Relaxed surfaces of TiB (Pnma)

Miller indices refer to the conventional cell with roughly a = 6.1 Å, b = 3.0 Å, c = 4.6 Å. A slab's termination, or an adsorbate's site, needn't be the most stable one. Unless it was free, the lattice is the bulk crystal's, which may come from another functional.

A (211) slab (24 B and 24 Ti atoms), relaxed in r2SCAN:
48
Lattice="5.4826 0 0 -2.0944 7.9313 0 0 0 25.5063" pbc="T T F"
Ti 0.092 0.219 7.434
B 0.855 2.432 7.588
Ti 2.656 3.807 7.867
B -0.238 6.74 7.864
Ti 2.686 0.931 7.99
B 3.729 5.963 8.134
B 4.712 2.234 8.254
Ti -0.056 4.454 8.421
Ti 1.746 6.532 9.201
B 4.571 0.825 9.39
B 3.546 5.069 9.648
Ti 0.994 2.156 9.823
Ti -1.011 7.246 9.914
B 1.93 4.318 9.976
B 2.994 0.609 10.238
Ti 3.746 2.848 10.322
Ti 0.03 4.915 11.254
B 0.814 7.137 11.372
B 1.847 3.46 11.598
Ti 4.782 0.55 11.762
Ti 2.773 5.599 11.813
B 0.244 2.691 11.96
B -0.796 6.933 12.194
Ti 2.047 1.217 12.315
Ti 3.836 3.316 13.191
B -0.898 5.532 13.312
B 0.156 1.843 13.546
Ti 1.101 3.984 13.745
Ti 1.015 6.866 13.693
B 4.036 1.074 13.908
B 2.975 5.328 14.134
Ti -1.725 7.55 14.252
Ti 2.137 1.686 15.184
B 2.888 3.925 15.268
B 3.953 0.216 15.53
Ti -0.683 5.22 15.592
Ti -0.594 2.378 15.684
B 0.243 7.396 15.858
B 1.312 3.709 16.116
Ti 2.043 5.933 16.305
Ti 0.456 0.08 17.086
B 1.171 2.3 17.252
B 0.06 6.502 17.372
Ti 3.197 3.603 17.516
Ti 3.227 0.727 17.639
B -1.456 5.725 17.643
B -0.455 2.102 17.919
Ti 0.308 4.315 18.072

A (210) slab (20 B and 20 Ti atoms), relaxed in r2SCAN:
40
Lattice="4.5575 0 0 0 8.6247 0 0 0 24.1431" pbc="T T F"
B 4.063 1.801 7.474
B 2.774 6.113 7.474
Ti 3.987 4.1 7.579
Ti 2.85 8.413 7.579
Ti 1.707 2.359 7.998
Ti 0.571 6.672 7.998
B 0.421 0.452 8.168
B 1.857 4.764 8.168
B 2.727 3.909 9.499
B 4.11 8.222 9.499
Ti 3.988 1.939 9.721
Ti 2.848 6.251 9.721
Ti 1.717 0.242 10.125
Ti 0.562 4.554 10.125
B 1.822 2.571 10.319
B 0.457 6.884 10.319
B 2.727 1.752 11.661
B 4.109 6.064 11.661
Ti 2.837 4.094 11.841
Ti 3.999 8.407 11.841
Ti 0.559 2.391 12.302
Ti 1.72 6.703 12.302
B 1.83 0.421 12.482
B 0.449 4.734 12.482
B 4.101 3.914 13.824
B 2.736 8.226 13.824
Ti 2.841 1.931 14.018
Ti 3.995 6.243 14.018
Ti 0.57 0.234 14.422
Ti 1.709 4.546 14.422
B 0.448 2.576 14.644
B 1.831 6.888 14.644
B 4.136 1.721 15.975
B 2.7 6.033 15.975
Ti 3.986 4.126 16.145
Ti 2.85 8.438 16.145
Ti 1.708 2.385 16.564
Ti 0.571 6.697 16.564
B 0.495 0.372 16.669
B 1.784 4.684 16.669

A (101) slab (12 B and 12 Ti atoms), relaxed in r2SCAN with the first 8 atoms held:
24
Lattice="3.0476 0 0 0 7.6161 0 0 0 24.7594" pbc="T T F"
Ti 0.762 2.193 11.001
B 2.286 3.967 11.258
B 0.762 7.48 11.478
B 2.286 0.701 11.984
B 0.762 4.215 12.204
Ti 2.286 5.989 12.461
Ti 2.286 2.849 13.356
Ti 0.762 0.444 13.758
Ti 0.762 7.049 7.383
B 2.286 1.024 7.721
B 0.762 4.764 8.02
B 2.286 5.507 8.269
B 0.762 1.407 8.435
Ti 2.286 3.19 8.664
Ti 2.286 0.07 9.748
Ti 0.762 5.335 10.147
Ti 0.762 4.906 14.658
B 2.286 6.68 14.91
B 0.762 2.584 15.135
B 2.286 3.419 15.638
B 0.762 6.918 15.816
Ti 2.286 1.087 16.111
Ti 2.286 5.582 16.95
Ti 0.762 3.243 17.351

A (112) slab (24 B and 24 Ti atoms), relaxed in r2SCAN:
48
Lattice="6.8207 0 0 -2.7235 7.1067 0 0 0 24.0808" pbc="T T F"
Ti 0.649 0.371 7.402
Ti 2.025 5.86 7.392
B 0.262 4.362 7.704
B 5.28 0.914 7.765
B 4.311 2.353 7.846
B -0.204 6.001 7.897
Ti 2.059 3.025 7.995
Ti 4.747 4.683 7.984
Ti -0.578 2.535 9.014
Ti 3.434 0.694 9.059
B -1.205 6.426 9.282
B 3.931 3.024 9.429
B 1.185 1.083 9.527
B 2.924 4.515 9.46
Ti 3.359 6.799 9.707
Ti 0.645 5.023 9.802
Ti 2.105 2.82 10.864
Ti 4.822 4.622 10.876
B 0.18 1.447 10.997
B 2.562 5.11 11.151
B 1.55 6.616 11.215
B -0.172 3.19 11.307
Ti 1.987 0.012 11.494
Ti 4.734 1.8 11.458
Ti 0.737 4.907 12.623
Ti 3.484 6.694 12.587
B -1.177 3.517 12.774
B 3.921 0.091 12.866
B 2.909 1.597 12.93
B -1.53 5.259 13.084
Ti 0.649 2.085 13.205
Ti 3.366 3.887 13.217
Ti 4.826 1.684 14.279
Ti -0.611 7.014 14.373
B 2.546 2.192 14.621
B 4.286 5.624 14.554
B 1.54 3.683 14.652
B 6.676 0.281 14.799
Ti 2.037 6.013 15.021
Ti -0.772 4.172 15.067
Ti 0.724 2.023 16.097
Ti 3.412 3.682 16.085
B 5.675 0.706 16.183
B 1.16 4.353 16.235
B 0.191 5.793 16.316
B 5.209 2.345 16.377
Ti 3.446 0.847 16.689
Ti -1.999 6.336 16.678

A (101) slab (24 B and 24 Ti atoms), relaxed in r2SCAN with the first 18 atoms held:
48
Lattice="3.0476 0 0 0 15.2322 0 0 0 25.6543" pbc="T T F"
Ti 2.286 2.849 11.001
Ti 2.286 10.465 11.001
Ti 0.762 0.444 11.404
Ti 0.762 8.06 11.404
Ti 0.762 4.92 12.299
Ti 0.762 12.536 12.299
B 2.286 6.694 12.555
B 2.286 14.31 12.555
B 0.762 2.591 12.775
B 0.762 10.208 12.775
B 2.286 3.429 13.282
B 2.286 11.045 13.282
B 0.762 6.942 13.502
B 0.762 14.558 13.502
Ti 2.286 1.1 13.758
Ti 2.286 8.716 13.758
Ti 2.286 5.576 14.653
Ti 2.286 13.192 14.653
Ti 2.286 0.055 7.404
Ti 0.762 12.962 7.819
Ti 0.762 5.374 7.947
Ti 0.762 2.208 8.638
Ti 0.762 9.82 8.706
B 2.286 3.988 8.937
B 2.286 11.576 8.927
B 0.762 15.109 9.118
B 0.762 7.513 9.177
B 2.286 0.71 9.624
B 2.286 8.309 9.552
B 0.762 11.836 9.844
B 0.762 4.212 9.865
Ti 2.286 5.998 10.111
Ti 2.286 13.612 10.092
Ti 0.762 10.833 15.015
Ti 0.762 3.205 15.058
Ti 0.762 0.051 15.941
Ti 0.762 7.711 16.127
B 2.286 1.828 16.178
B 2.286 9.498 16.328
B 0.762 12.991 16.493
B 0.762 5.374 16.551
B 2.286 6.124 16.782
B 2.286 13.78 16.874
B 0.762 9.881 17.045
B 0.762 2.077 17.122
Ti 2.286 3.815 17.343
Ti 2.286 11.48 17.4
Ti 2.286 0.661 18.095

A (102) slab (20 B and 20 Ti atoms), relaxed in r2SCAN:
40
Lattice="3.0476 0 0 0 13.0271 0 0 0 24.3956" pbc="T T F"
B 0.762 0.783 7.692
B 0.762 4.121 7.75
Ti 0.762 6.47 7.844
Ti 0.762 9.701 7.822
Ti 2.286 2.422 7.873
Ti 2.286 12.206 8.028
B 2.286 4.758 8.213
B 2.286 8.091 8.532
B 0.762 8.085 9.489
B 0.762 11.429 9.683
Ti 0.762 0.781 9.913
Ti 0.762 4.027 9.967
Ti 2.286 6.429 10.202
Ti 2.286 9.727 10.207
B 2.286 12.088 10.388
B 2.286 2.404 10.665
B 0.762 2.385 11.634
B 0.762 5.717 11.843
Ti 0.762 8.077 12.022
Ti 0.762 11.353 12.037
Ti 2.286 0.741 12.359
Ti 2.286 4.017 12.374
B 2.286 6.377 12.553
B 2.286 9.709 12.762
B 0.762 9.69 13.731
B 0.762 0.007 14.007
Ti 0.762 2.367 14.189
Ti 0.762 5.665 14.194
Ti 2.286 8.067 14.429
Ti 2.286 11.313 14.482
B 2.286 0.665 14.713
B 2.286 4.009 14.906
B 0.762 4.003 15.864
B 0.762 7.336 16.183
Ti 0.762 12.915 16.368
Ti 0.762 9.672 16.523
Ti 2.286 2.393 16.573
Ti 2.286 5.624 16.552
B 2.286 7.973 16.646
B 2.286 11.311 16.704

A (301) slab (24 B and 24 Ti atoms), relaxed in r2SCAN:
48
Lattice="3.0476 0 0 0 14.9724 0 0 0 24.6922" pbc="T T F"
Ti 2.286 1.593 7.477
Ti 0.762 4.014 7.578
B 2.286 14.229 7.552
B 0.762 6.659 7.895
B 2.286 7.465 7.925
Ti 2.286 10.091 7.914
Ti 0.762 12.562 7.944
B 0.762 14.871 7.996
B 2.286 3.372 9.187
Ti 2.286 5.698 9.255
Ti 0.762 8.267 9.395
B 0.762 10.756 9.513
B 2.286 11.723 9.55
Ti 0.762 1.708 9.825
Ti 2.286 14.267 9.795
B 0.762 4.03 9.896
B 2.286 7.58 11.079
Ti 2.286 9.935 11.125
Ti 0.762 12.363 11.242
B 0.762 14.927 11.422
B 2.286 0.93 11.466
Ti 2.286 3.452 11.574
Ti 0.762 5.909 11.696
B 0.762 8.256 11.769
B 2.286 11.741 12.923
Ti 2.286 14.088 12.996
Ti 0.762 1.573 13.119
B 0.762 4.095 13.226
B 2.286 5.07 13.271
Ti 2.286 7.634 13.45
Ti 0.762 10.062 13.567
B 0.762 12.417 13.613
B 2.286 0.995 14.796
Ti 2.286 3.317 14.867
Ti 0.762 5.731 14.898
B 0.762 8.274 15.142
B 2.286 9.241 15.179
Ti 2.286 11.73 15.297
Ti 0.762 14.3 15.437
B 0.762 1.653 15.505
B 2.286 5.127 16.696
Ti 2.286 7.436 16.748
Ti 0.762 9.906 16.779
B 0.762 12.533 16.767
B 2.286 13.338 16.797
Ti 2.286 1.011 17.114
B 0.762 5.768 17.14
Ti 0.762 3.432 17.215

A (111) slab (20 B and 20 Ti atoms), relaxed in r2SCAN:
40
Lattice="5.4826 0 0 1.6941 6.607 0 0 0 25.8354" pbc="T T F"
B 5.737 4.274 7.505
Ti 4.799 2.268 7.816
B 2.965 0.93 7.959
Ti 2.031 3.049 8.129
Ti 3.909 5.343 8.352
B 1.346 0.902 8.658
Ti 6.526 6.107 8.652
B 5.655 3.996 9.215
B 4.047 3.392 9.694
B 2.895 6.485 10.132
Ti 3.109 1.267 10.155
Ti 5.849 2.066 10.46
Ti 2.141 4.336 10.666
Ti 4.877 5.146 11.048
B 6.78 6.52 10.983
B 3.939 3.037 11.474
B 2.341 2.409 12.037
Ti 1.403 0.297 12.463
B 6.687 5.512 12.491
Ti 4.152 1.109 12.788
Ti 5.92 3.362 13.047
B 5.078 5.566 13.345
Ti 3.186 4.174 13.372
B 2.248 2.063 13.798
B 0.65 1.434 14.362
Ti 6.889 5.932 14.788
B 4.986 4.559 14.852
Ti 2.448 0.136 15.169
Ti 4.222 2.405 15.375
Ti 1.481 3.204 15.68
B 3.388 4.593 15.704
B 0.542 1.079 16.141
B 4.417 0.475 16.621
B 3.244 3.569 17.177
Ti 5.24 4.971 17.183
Ti 2.374 5.735 17.483
Ti 2.558 1.422 17.707
B 1.624 3.541 17.876
Ti 5.273 2.203 18.019
B 4.335 0.197 18.33

A (101) slab (12 B and 12 Ti atoms), relaxed in r2SCAN:
24
Lattice="3.0476 0 0 0 7.6161 0 0 0 25.252" pbc="T T F"
Ti 0.762 5.364 7.545
Ti 0.762 2.19 8.295
B 2.286 3.939 8.524
B 0.762 7.493 8.769
B 2.286 0.673 9.136
B 0.762 4.188 9.46
Ti 2.286 5.973 9.696
Ti 2.286 2.823 10.599
Ti 0.762 0.443 10.994
Ti 0.762 4.913 11.899
B 2.286 6.698 12.156
B 0.762 2.594 12.374
B 2.286 3.426 12.878
B 0.762 6.938 13.096
Ti 2.286 1.107 13.353
Ti 2.286 5.577 14.257
Ti 0.762 3.197 14.653
Ti 0.762 0.047 15.556
B 2.286 1.832 15.792
B 0.762 5.347 16.116
B 2.286 6.143 16.483
B 0.762 2.081 16.728
Ti 2.286 3.83 16.957
Ti 2.286 0.656 17.707

A (213) slab (36 B and 36 Ti atoms), relaxed in r2SCAN:
72
Lattice="8.2032 0 0 -2.2744 8.3194 0 0 0 25.2867" pbc="T T F"
Ti 5.706 1.912 7.448
Ti 2.941 3.334 7.69
B 5.124 4.069 7.683
Ti -0.127 6.267 7.701
B 0.858 4.316 7.874
B 2.04 5.508 7.861
B 5.921 5.598 7.957
Ti 5.18 7.779 8.03
Ti 2.374 7.639 8.578
B 3.976 1.554 8.827
Ti 1.754 0.721 8.911
B -0.384 1.657 8.893
B 0.952 2.898 8.855
Ti 7.011 3.898 8.925
B 4.751 3.122 9.133
Ti 4.039 5.361 9.211
Ti 1.275 5.045 9.944
B 0.564 7.291 10.008
B 7.994 0.367 10.119
Ti -1.631 6.504 10.1
Ti 5.86 1.353 10.178
B 4.388 7.471 10.155
B 3.63 0.564 10.291
Ti 2.913 2.79 10.496
Ti 0.132 2.506 11.045
B -0.582 4.741 11.279
Ti 5.418 3.956 11.379
B 3.268 4.937 11.425
B 4.594 6.149 11.385
Ti 2.439 7.138 11.435
B 0.219 6.355 11.55
Ti 1.788 0.266 11.714
Ti 4.919 8.278 12.317
B 6.501 2.203 12.504
Ti 4.285 1.404 12.604
B 3.47 3.609 12.628
B 2.119 2.394 12.659
Ti 1.304 4.6 12.683
B -0.912 3.8 12.782
Ti -1.604 6.045 12.969
Ti 3.801 5.737 13.573
B 3.096 7.968 13.737
B 2.321 1.067 13.861
Ti 0.171 2.047 13.908
Ti 0.876 7.185 13.852
B -1.279 8.174 13.902
B 6.171 1.262 14.007
Ti 5.457 3.498 14.241
Ti 2.676 3.213 14.791
B 1.959 5.44 14.996
Ti -0.271 4.651 15.109
B -1.073 6.852 15.132
B 5.799 5.637 15.167
Ti 4.946 7.819 15.186
Ti 4.314 0.959 15.343
B 2.75 7.032 15.278
Ti 1.55 0.643 16.075
B 0.838 2.881 16.154
Ti 6.781 2.106 16.362
B 4.637 3.106 16.431
B 5.974 4.347 16.393
Ti 3.835 5.282 16.376
B 1.613 4.449 16.46
Ti 0.941 6.684 16.708
B 7.871 0.405 17.33
Ti 6.338 6.544 17.256
B 3.549 0.496 17.426
B 4.732 1.688 17.412
B 0.465 1.934 17.603
Ti 2.648 2.67 17.596
Ti 3.442 8.056 17.586
Ti -0.117 4.091 17.839

A (113) slab (32 B and 32 Ti atoms), relaxed in r2SCAN with the first 25 atoms held:
64
Lattice="6.8207 0 0 2.7354 9.3635 0 0 0 24.9491" pbc="T T F"
Ti 4.726 3.292 10.42
B 4.273 0.99 10.588
Ti 3.474 8.318 10.612
Ti 1.997 1.536 10.772
B 8.018 8.864 10.796
Ti 7.565 6.562 10.964
B 5.289 7.006 11.331
B 5.641 5.23 11.38
Ti 3.365 5.674 11.747
Ti 6.197 1.337 11.939
B 2.911 3.371 11.915
B 3.921 1.882 12.123
Ti 7.456 3.917 12.099
Ti 6.203 8.944 12.291
B 1.192 0.024 12.658
B 4.279 7.612 12.707
Ti 8.824 8.055 13.074
B 8.37 5.753 13.242
Ti 4.836 3.718 13.267
Ti 6.094 6.299 13.426
B 2.559 4.264 13.45
Ti 2.106 1.962 13.618
B 7.003 0.63 14.034
B 6.651 2.406 13.985
Ti 4.726 1.074 14.402
B 5.484 7.4 7.648
B 5.147 8.963 7.577
Ti 3.276 7.789 7.764
Ti 6.102 3.545 8.023
B 2.911 5.549 8.051
Ti 7.545 6.267 8.129
Ti 3.376 1.918 8.27
B 3.91 4.101 8.259
B 1.474 0.51 8.608
B 1.124 2.202 8.766
Ti 6.073 0.909 9.13
Ti 4.861 5.921 9.186
B 8.412 7.937 9.339
B 2.579 6.475 9.536
Ti 6.159 8.548 9.454
Ti 2.07 4.142 9.578
B 6.646 4.614 9.985
B 6.976 2.84 10.071
Ti 3.469 6.096 14.571
B 7.015 8.131 14.575
B 8.019 6.657 14.798
Ti 4.7 8.676 14.758
Ti 7.573 4.363 14.968
B 5.304 4.791 15.293
B 5.638 3.026 15.386
B 2.892 1.157 15.812
Ti 3.385 3.484 15.794
Ti 8.932 8.471 15.969
B 6.604 9.055 16.047
Ti 0.612 1.7 16.075
Ti 6.195 6.732 16.246
B 4.326 5.469 16.585
B 3.937 7.171 16.563
B 1.541 3.5 17.121
Ti 2.099 5.692 17.084
Ti 4.716 1.407 17.216
B 2.517 2.039 17.301
Ti 6.167 4.102 17.344
Ti 4.765 9.163 17.473

A (203) slab (32 B and 32 Ti atoms), relaxed in r2SCAN with the first 25 atoms held:
64
Lattice="3.0476 0 0 0 20.4496 0 0 0 25.2929" pbc="T T F"
B 0.762 3.085 10.574
B 2.286 10.503 10.959
Ti 2.286 4.784 11.143
B 2.286 7.161 11.091
Ti 0.762 19.546 11.43
Ti 2.286 1.535 11.463
Ti 0.762 16.297 11.75
B 0.762 13.921 11.803
B 0.762 10.578 11.934
B 2.286 17.997 12.319
Ti 2.286 12.278 12.503
B 2.286 14.654 12.45
Ti 0.762 6.59 12.79
Ti 2.286 9.029 12.823
Ti 0.762 3.341 13.11
B 0.762 0.965 13.162
B 0.762 18.072 13.294
B 2.286 5.041 13.679
B 2.286 1.698 13.81
Ti 2.286 19.772 13.863
Ti 0.762 14.084 14.15
Ti 2.286 16.523 14.183
B 0.762 8.459 14.522
Ti 0.762 10.835 14.469
B 0.762 5.116 14.654
Ti 0.762 17.503 7.424
Ti 2.286 19.864 7.425
Ti 0.762 14.263 7.753
B 0.762 11.911 7.897
B 0.762 8.575 8.187
Ti 2.286 10.229 8.202
B 2.286 12.593 8.289
B 2.286 15.944 8.274
Ti 0.762 4.498 8.74
Ti 2.286 7.019 8.718
Ti 0.762 1.312 9.033
B 0.762 19.386 9.082
B 0.762 16.038 9.226
B 2.286 3.017 9.639
B 2.286 20.116 9.728
Ti 2.286 17.741 9.774
Ti 0.762 12.049 10.111
Ti 2.286 14.462 10.105
B 0.762 6.423 10.446
Ti 0.762 8.811 10.397
B 2.286 12.53 15.032
Ti 2.286 6.811 15.213
B 2.286 9.197 15.165
Ti 0.762 1.198 15.477
Ti 2.286 3.586 15.516
B 0.762 12.623 15.984
B 0.762 15.976 16.012
Ti 0.762 18.355 15.994
B 2.286 16.667 16.373
Ti 2.286 14.307 16.507
B 2.286 20.075 16.522
Ti 0.762 8.61 16.893
Ti 2.286 11.099 16.851
B 0.762 3.074 17.313
B 0.762 20.324 17.293
Ti 0.762 5.416 17.432
B 2.286 7.061 17.42
B 2.286 3.746 17.726
Ti 2.286 1.384 17.905
